Relaxed structures: amorphous Si42Al30B28 oxynitride with 15% N

A learned potential made each cell by melting and quenching, and DFT then relaxed it at 0 K.

A cell of the glass, with its volume free (Al12B11N9O53Si16), relaxed in r2SCAN+rVV10:
101
Lattice="11.0087 0 0 0 11.0087 0 0 0 11.0087" pbc="T T T"
O 9.577 6.906 0.048
O 3.793 1.325 0.213
O 7.881 2.206 0.173
O 2.487 3.54 0.197
O 4.416 5.332 0.187
O 2.213 7.846 0.353
O 6.431 7.162 0.477
O 10.463 1.02 0.551
Al 8.144 6.124 0.629
Al 8.74 0.669 0.966
Si 3.26 4.63 1.128
O 9.019 4.554 1.31
O 5.938 0.354 1.407
Si 8.043 3.218 1.499
B 2.124 7.158 1.535
N 2.134 5.762 1.719
O 0.212 3.719 1.795
Al 10.897 2.05 1.974
B 10.283 4.656 2.061
O 9.068 2.134 2.231
Al 6.253 7.533 2.208
O 6.741 3.542 2.288
O 7.948 6.757 2.338
O 3.961 3.949 2.393
O 8.316 10.83 2.52
Si 6.666 10.626 2.631
O 4.671 7.066 2.681
O 2.167 7.988 2.669
O 6.322 9.12 2.825
O 0.897 1.006 2.869
N 10.474 5.648 3.029
Al 5.373 3.781 3.369
Al 1.366 5.309 3.357
Si 9.206 6.702 3.462
Si 3.42 7.474 3.58
O 9.889 8.138 3.625
O 6.64 0.533 4.034
Al 8.497 0.359 4.426
Si 0.851 0.467 4.375
O 1.481 3.944 4.424
O 2.823 6.15 4.417
O 5.076 2.49 4.479
O 10.349 2.915 4.467
O 10.317 10.851 4.547
N 5.67 5.195 4.566
O 3.79 8.551 4.716
B 0.725 2.926 4.785
O 8.323 6.324 4.787
O 1.775 10.232 4.811
Al 9.827 9.173 4.944
O 4.237 0.076 5.031
Si 5.451 1.12 5.129
O 7.924 3.804 5.122
O 1.177 1.735 5.343
Si 7.177 5.245 5.279
O 8.165 9.842 5.258
Al 4.09 5.366 5.442
Si 3.251 9.895 5.419
Si 9.258 3.075 5.669
O 8.669 1.512 5.877
O 3.496 4.033 6.391
O 9.729 8.465 6.532
O 6.14 1.035 6.571
O 7.039 5.625 6.891
O 4.508 6.509 6.906
Al 8.109 9.141 6.88
N 9.953 3.704 7.019
O 3.235 9.67 7.03
O 1.258 8.382 7.214
O 6.711 8.24 7.259
Al 7.652 1.153 7.368
B 10.187 4.929 7.378
Si 6.132 6.798 7.506
O 10.479 6.104 7.751
B 2.354 8.91 7.761
Si 3.187 3.813 7.914
Al 10.746 7.844 7.852
O 8.306 10.566 7.978
B 4.202 6.1 8.272
O 3.132 5.334 8.583
O 7.871 2.153 8.769
N 3.192 2.48 8.755
N 5.381 6.425 9.006
N 9.529 8.547 9.166
N 2.675 8.668 9.185
O 10.552 0.072 9.374
Si 9.168 10.167 9.388
O 0.528 7.514 9.707
B 3.754 9.327 9.789
B 7.223 1.925 9.912
O 6.048 1.276 9.971
B 10.122 7.665 10.129
B 1.776 7.956 10.105
O 1.381 1.298 10.284
Si 2.746 2.201 10.333
B 0.154 0.796 10.359
N 4.723 9.925 10.368
Si 5.77 5.922 10.601
O 7.116 5.005 10.676
O 8.344 10.557 10.709
Si 5.097 0.417 10.986

A cell of the glass, with its volume free (Al11B10N9O50Si16), relaxed in r2SCAN+rVV10:
96
Lattice="10.5966 0 0 0 10.5966 0 0 0 10.5966" pbc="T T T"
O 5.589 1.149 0.03
O 0.067 3.074 0.196
O 4.537 6.881 0.238
Al 5.197 10.1 0.193
O 9.911 7.801 0.405
O 3.418 9.869 0.585
O 7.871 2.175 0.656
B 9.521 0.416 0.793
Al 6.085 7.186 0.907
O 8.553 10.168 1.228
O 1.882 7.864 1.298
B 0.233 2.479 1.392
O 0.508 5.675 1.427
Si 0.393 7.29 1.488
O 6.118 9.166 1.455
O 10.266 1.215 1.637
Si 2.729 9.069 1.932
O 0.997 3.102 2.325
Si 7.389 9.861 2.315
Al 7.667 2.465 2.362
O 6.389 6.327 2.433
Si 1.18 4.712 2.53
O 6.778 3.943 2.572
O 1.661 10.107 2.573
O 2.751 5.04 2.807
O 10.447 7.846 2.891
O 7.072 0.757 3.066
O 3.744 8.662 3.072
B 6.841 5.117 3.162
N 7.857 8.656 3.368
O 8.932 2.698 3.56
O 0.318 4.971 3.911
Al 6.773 7.303 3.901
Si 9.446 8.565 3.94
Si 1.192 10.226 4.124
N 10.101 10.131 4.332
Si 3.189 5.026 4.406
N 7.353 5.61 4.452
O 1.715 1.062 4.607
O 4.679 4.398 4.665
B 9.413 2.425 4.769
B 0.715 4.034 4.819
O 5.448 7.819 4.834
Al 3.57 8.14 4.766
Al 7.142 1.007 4.927
O 3.042 6.497 4.982
N 2.117 3.813 5.058
O 1.716 8.968 5.107
O 6.557 2.606 5.24
O 4.049 1.9 5.271
O 9.509 7.771 5.321
O 8.861 1.278 5.469
Si 2.473 2.174 5.482
N 10.401 3.138 5.51
Si 5.083 3.113 5.59
B 9.676 0.075 5.662
O 6.793 10.252 5.837
Si 7.748 5.352 6.017
O 4.107 9.407 6.068
Al 5.84 8.907 6.153
Al 0.234 8.494 6.255
O 9.221 5.484 6.525
N 9.994 10.105 6.894
N 1.885 2.066 7.093
Si 0.391 2.97 7.122
O 4.834 3.434 7.165
O 6.791 5.014 7.227
O 0.675 7.119 7.231
B 3.456 9.43 7.293
O 6.517 7.86 7.375
Si 10.387 5.852 7.63
O 0.627 4.469 7.733
O 3.229 8.148 7.75
B 2.337 1.129 8.056
O 9.978 2.18 8.096
N 3.155 10.569 8.07
Si 5.716 4.26 8.245
Al 9 10.513 8.437
B 2.421 7.719 8.805
O 7.611 0.876 8.879
Si 6.807 8.245 8.898
O 8.486 8.784 8.891
O 9.582 6.201 8.989
O 4.826 5.312 9.053
O 6.488 3.267 9.242
O 2.757 6.493 9.326
O 1.746 1.198 9.408
O 1.567 8.625 9.384
O 5.649 9.229 9.378
Al 0.122 1.877 9.609
Al 2.382 10.11 9.681
B 4.047 6.221 9.751
Si 8.912 7.39 9.833
O 9.918 0.334 10.042
Si 6.904 1.854 9.963
N 7.268 7.123 10.135

A cell of the glass, with its volume free (Al12B11N9O53Si16), relaxed in r2SCAN+rVV10:
101
Lattice="11.066 0 0 0 11.066 0 0 0 11.066" pbc="T T T"
B 10.274 3.084 0.004
O 9.833 9.324 0.262
Al 5.055 0.79 0.426
Al 7.763 1.67 0.376
O 0.263 3.511 0.502
O 8.58 0.193 0.727
O 4.775 2.483 0.947
N 2.728 4.743 1.013
O 8.81 6.5 1.011
B 8.837 9.969 0.955
B 3.103 5.996 1.17
N 3.44 7.282 1.313
Al 2.083 8.575 1.395
O 6.059 0.165 1.662
O 5.35 8.723 1.688
N 7.195 2.678 1.887
Al 1.234 4.136 1.914
N 7.994 9.134 1.9
B 5.783 2.966 2.031
Si 8.356 7.411 2.23
B 4.497 7.782 2.154
Si 6.432 9.796 2.189
O 2.75 9.977 2.153
O 0.787 7.875 2.301
O 0.187 5.282 2.686
O 1.459 2.697 2.805
O 7.021 6.646 2.762
O 5.145 3.595 3.01
Si 0.009 6.791 3.149
O 9.965 2.009 3.172
Al 8.515 2.943 3.153
O 9.54 7.301 3.37
O 4.62 7.363 3.457
O 0.913 0.299 3.639
Si 2.283 10.534 3.553
Si 0.437 1.873 3.72
O 6.134 10.123 3.922
O 2.834 5.118 4.043
Si 6.051 6.826 4.044
O 3.599 0.268 4.148
O 8.741 4.101 4.421
Al 4.367 4.305 4.378
O 2.022 9.207 4.515
O 0.699 6.897 4.738
O 6.826 8.026 4.825
B 6.968 9.34 4.849
N 5.722 5.519 4.99
Si 4.885 10.838 4.959
Si 2.039 5.845 5.24
O 0.638 2.285 5.28
Al 0.589 8.605 5.511
O 7.769 10.048 5.63
O 4.195 3.203 5.748
B 9.101 4.305 5.697
O 5.604 0.938 5.755
Al 3.158 8.6 5.849
O 3.008 6.906 5.948
O 4.576 9.55 5.855
O 6.766 3.237 5.985
O 10.15 9.2 5.979
O 1.354 4.741 6.16
Si 6.618 4.85 6.206
Si 5.413 2.408 6.419
O 8.244 5.262 6.428
Si 0.577 3.353 6.505
O 10.048 3.801 6.493
Si 8.753 9.295 6.738
O 1.712 9.081 6.805
O 8.049 7.819 7.058
O 6.019 5.119 7.699
O 10.54 6.557 7.665
Al 8.812 6.332 7.834
N 1.086 2.763 7.972
N 5.549 2.47 8.152
O 8.424 9.914 8.201
O 5.18 0.14 8.441
Si 1.754 8.868 8.436
O 1.591 7.255 8.563
B 0.244 6.911 8.737
Al 7.372 8.559 8.696
O 3.278 9.328 8.672
B 5.737 1.281 8.926
Si 5.779 4.03 8.895
O 0.354 9.569 8.927
B 1.884 2.668 8.98
O 8.001 7.073 9.345
O 5.811 8.868 9.321
Si 4.615 9.943 9.341
O 9.217 4.943 9.398
O 7.134 3.878 9.763
B 8.476 3.882 9.851
O 4.638 4.46 9.903
O 2.643 2.542 10.029
N 10.76 7.205 10.036
O 6.334 1.269 10.242
Al 9.208 6.445 10.445
Si 11.062 8.833 10.396
N 9.059 2.774 10.598
O 4.18 10.616 10.735
Al 3.674 3.584 11.024
O 1.457 9.088 10.988

A cell of the glass, with its volume free (Al11B11N10O52Si17), relaxed in r2SCAN+rVV10:
101
Lattice="11.1097 0 0 0 11.1097 0 0 0 11.1097" pbc="T T T"
Si 9.526 10.539 0.01
O 3.646 7.004 0.262
O 7.01 7.445 0.3
N 5.761 4.692 0.39
O 8.391 9.435 0.646
Al 11.04 4.203 1.101
O 10.566 10.947 1.107
O 1.961 1.315 1.201
Al 3.457 2.16 1.227
O 4.953 1.309 1.326
Al 6.492 6.084 1.283
Si 8.125 3.534 1.51
O 10.565 5.808 1.694
O 0.661 7.922 1.723
Al 0.973 0.136 1.801
N 9.76 3.093 1.83
Si 3.497 6.668 1.834
N 7.916 5.198 2.048
O 2.671 5.327 2.104
B 10.781 7.139 2.17
O 7.116 2.559 2.269
B 1.693 8.643 2.344
Si 6.093 1.31 2.446
O 0.938 3.629 2.414
O 5.095 6.695 2.424
O 2.861 7.976 2.547
Al 7.888 9.686 2.513
O 6.955 11.088 2.5
O 1.578 9.929 2.673
O 3.299 3.097 2.821
B 2.226 4.207 2.926
Si 9.267 5.693 2.919
O 7.008 8.259 2.874
N 9.781 7.321 3.161
Si 10.611 3.207 3.336
O 9.307 9.691 3.494
Si 5.864 7.588 3.722
O 5.305 1.645 3.853
B 9.79 8.551 4.034
Si 4.308 2.865 4.145
N 9.814 4.545 4.107
O 1.886 4.462 4.245
O 11.074 1.951 4.277
O 4.927 4.276 4.48
O 4.913 8.67 4.49
O 6.386 6.556 4.804
O 3.33 6.699 4.904
O 10.361 8.457 5.247
Al 2.018 5.75 5.272
O 3.418 2.442 5.424
Al 6.038 5.036 5.516
O 1.337 0.046 5.594
Si 3.907 8.022 5.579
O 7.457 4.107 5.672
Si 8.993 4.59 5.669
Si 0.341 1.323 5.774
O 2.608 8.915 5.913
O 9.064 6.091 6.223
O 0.704 6.287 6.423
O 9.786 3.509 6.539
Al 10.223 7.309 6.518
O 10.164 0.886 6.622
Si 2.308 10.349 6.59
O 1.244 2.36 6.685
Si 2.71 3.038 6.712
O 2.25 4.693 6.753
O 4.679 7.502 6.932
O 3.69 10.961 7.138
B 1.019 5.202 7.239
O 5.126 5.13 7.258
Al 9.279 2.138 7.4
B 4.583 6.396 7.717
N 3.768 3.084 8.057
N 10.291 8.129 8.121
O 1.669 10.067 8.143
B 4.912 3.958 8.234
O 0.323 4.692 8.217
O 7.86 1.931 8.386
Al 3.471 10.513 8.834
O 3.947 6.417 8.908
Al 0.649 8.845 8.905
B 9.485 8.624 9.115
O 10.049 2.594 9.153
O 1.517 2.444 9.273
Si 0.32 3.493 9.326
N 5.672 3.899 9.396
Si 3.138 2.371 9.533
O 8.241 8.353 9.607
O 3.98 9.043 9.587
O 1.718 7.745 9.681
O 3.483 0.823 9.765
Si 8.515 2.163 9.838
Si 3.315 7.606 9.898
O 10.281 9.619 9.948
B 6.617 4.055 10.474
O 8.743 0.716 10.564
O 0.336 4.363 10.626
B 4.781 4.033 10.685
N 7.869 3.386 10.841
N 3.589 3.306 10.876
B 7.817 8.347 10.92

A cell of the glass, with its volume free (Al12B11N9O53Si16), relaxed in r2SCAN+rVV10:
101
Lattice="10.9009 0 0 0 10.9009 0 0 0 10.9009" pbc="T T T"
O 1.928 2.396 0.387
N 6.89 10.828 0.438
O 6.859 7.525 0.486
O 9.28 0.702 0.607
O 2.083 8.486 0.838
Si 3.387 2.908 0.88
O 3.183 4.48 1.292
O 10.359 7.908 1.32
Si 1.035 7.78 1.796
B 6.904 7.895 1.75
O 3.881 1.868 2.006
Al 6.835 10.712 2.35
O 0.271 0.075 2.367
O 6.073 8.816 2.438
Al 9.519 0.68 2.527
O 7.682 1.465 2.475
N 1.285 6.248 2.466
Si 2.58 5.223 2.594
O 8.595 10.033 2.632
O 7.788 7.356 2.691
O 3.856 6.147 3.194
Si 3.943 0.893 3.331
O 1.146 8.606 3.281
O 2.761 10.675 3.259
Al 9.032 8.484 3.385
Si 1.209 10.29 3.463
N 5.503 0.318 3.571
O 2.344 4.002 3.648
O 9.581 1.872 3.89
Si 8.002 2.179 3.913
B 4.763 5.554 3.959
Al 6.48 7.961 4.012
O 7.531 3.762 4.067
O 6.073 6.102 4.17
Al 0.784 6.853 4.167
N 10.001 7.37 4.448
O 3.527 1.828 4.618
N 4.774 4.279 4.624
O 7.878 8.936 4.729
Si 3.288 3.402 4.823
B 6.013 0.62 4.908
Si 6.431 4.556 4.908
O 0.555 10.495 4.919
O 7.133 1.438 5.083
O 1.588 5.939 5.379
B 9.302 6.675 5.418
O 9.665 5.298 5.656
O 5.982 8.24 5.72
O 5.439 0.124 6.025
B 7.518 8.428 6.013
N 8.228 7.124 6.308
N 2.567 3.578 6.364
O 6.843 4.765 6.459
Si 0.848 10.368 6.518
O 2.004 9.219 6.642
Si 1.706 5.065 6.738
Al 5.669 9.572 6.842
O 1.31 1.002 6.935
B 9.962 4.87 6.88
O 4.357 6.836 7.111
O 7.463 9.378 7.163
O 0.231 4.43 7.325
Si 7.653 5.892 7.295
O 10.387 10.007 7.347
Si 2.368 2.159 7.371
Al 2.922 7.984 7.507
O 3.709 1.299 7.715
N 1.99 6.266 7.887
O 9.01 5.084 7.956
N 4.411 9.351 8.211
Al 8.925 9.545 8.164
Si 4.914 6.215 8.452
O 6.685 6.284 8.568
O 1.957 2.946 8.731
Si 3.967 0.114 8.771
O 4.601 4.715 8.936
B 1.355 6.936 8.918
O 1.958 8.186 9.114
O 8.892 8.275 9.302
O 8.698 0.029 9.468
O 5.372 0.537 9.527
Al 10.072 5.148 9.54
B 4.75 8.659 9.494
O 0.153 1.39 9.593
O 4.653 7.296 9.647
O 0.208 6.616 9.653
O 2.735 10.785 9.781
Si 1.019 2.696 9.996
B 5.116 4.148 10.118
Si 10.223 0.231 10.213
O 10.842 3.84 10.245
Al 1.81 9.442 10.336
O 0.083 9.762 10.349
O 8.885 5.944 10.542
Al 7.149 6.119 10.46
B 5.778 10.565 10.491
O 4.486 3.031 10.6
Al 9.791 7.587 10.576
O 5.1 9.358 10.605
O 6.19 4.712 10.719
B 8.101 0.249 10.805

A cell of the glass, with its volume free (Al12B11N9O53Si16), relaxed in r2SCAN+rVV10:
101
Lattice="10.7386 0 0 0 10.7386 0 0 0 10.7386" pbc="T T T"
O 1.015 2.598 0.028
N 7.538 8.496 0.043
O 9.841 8.326 0.063
Si 5.851 8.809 0.246
B 8.723 9.122 0.516
Si 2.107 1.581 0.64
O 2.513 6.38 0.589
Si 8.654 1.138 0.712
N 6.966 1.36 0.753
O 3.356 2.476 1.064
Si 9.304 3.929 1.125
O 2.019 8.864 1.071
O 8.997 10.317 1.13
O 7.815 4.579 1.258
O 4.896 5.119 1.281
B 1.959 7.544 1.335
O 10.587 4.786 1.534
N 9.452 2.324 1.668
Al 1.392 5.481 1.796
O 5.397 8.927 1.808
N 1.329 0.692 1.876
Al 4.103 3.639 2.004
Si 6.382 4.749 2.032
Si 6.342 1.612 2.425
O 1.246 7.083 2.386
Si 1.671 9.856 2.401
O 4.976 0.707 2.513
N 5.81 3.251 2.636
O 2.581 4.451 2.725
Al 0.055 1.649 2.759
O 6.509 6.152 2.835
Si 4.714 9.894 2.952
O 3.127 9.694 3.158
O 0.394 9.467 3.332
N 7.444 0.884 3.564
O 8.191 8.247 3.61
B 1.65 4.075 3.713
O 1.495 2.68 3.809
O 8.754 5.656 3.927
Si 7.569 6.729 3.918
Al 7.302 9.763 4.016
O 0.866 4.993 4.224
O 5.615 9.579 4.258
O 10.049 1.557 4.353
Al 10.063 8.933 4.579
Si 8.587 1.048 4.81
Al 10.119 5.59 4.969
O 1.87 0.725 5.064
B 1.496 2.007 5.057
O 8.739 10.134 5.125
O 6.656 6.892 5.272
O 4.337 7.532 5.272
O 10.129 7.327 5.438
B 5.334 6.616 5.536
O 6.716 4.137 5.628
O 3.164 9.443 5.996
O 4.872 5.47 6.123
O 0.469 9.455 6.092
O 1.32 2.762 6.161
B 4.115 8.501 6.191
Si 1.858 10.318 6.221
O 8.174 1.792 6.256
B 5.584 4.317 6.339
N 9.732 4.349 6.266
Al 8.092 3.615 6.443
Si 0.046 3.307 6.977
Al 0.082 7.906 6.972
O 1.592 7.119 7.13
O 5.178 3.383 7.26
O 2.457 4.925 7.307
O 4.825 8.407 7.394
O 1.878 0.295 7.672
B 2.427 6.247 7.67
O 10.142 2.034 7.831
Al 8.417 1.58 8.215
B 2.145 3.926 8.159
O 7.961 3.467 8.291
O 0.757 3.839 8.422
N 9.82 8.028 8.471
O 7.112 0.628 8.746
O 2.961 3.02 8.674
O 3.315 6.598 8.668
Si 4.581 3.31 8.774
Si 4.116 8.045 8.811
O 2.915 9.064 9.012
Si 1.983 10.328 9.138
B 8.403 4.436 9.211
O 8.08 5.722 9.241
B 10.398 8.765 9.527
O 0.49 9.833 9.525
O 5.129 2.037 9.561
Al 10.573 2.592 9.562
O 4.786 4.663 9.558
Al 8.526 7.367 9.625
O 9.26 1.362 9.915
Si 6.137 0.879 10.017
O 9.378 3.922 10.131
O 2.588 0.586 10.203
N 5.008 7.605 10.159
O 5.381 10.213 10.281
Al 4.219 5.988 10.532
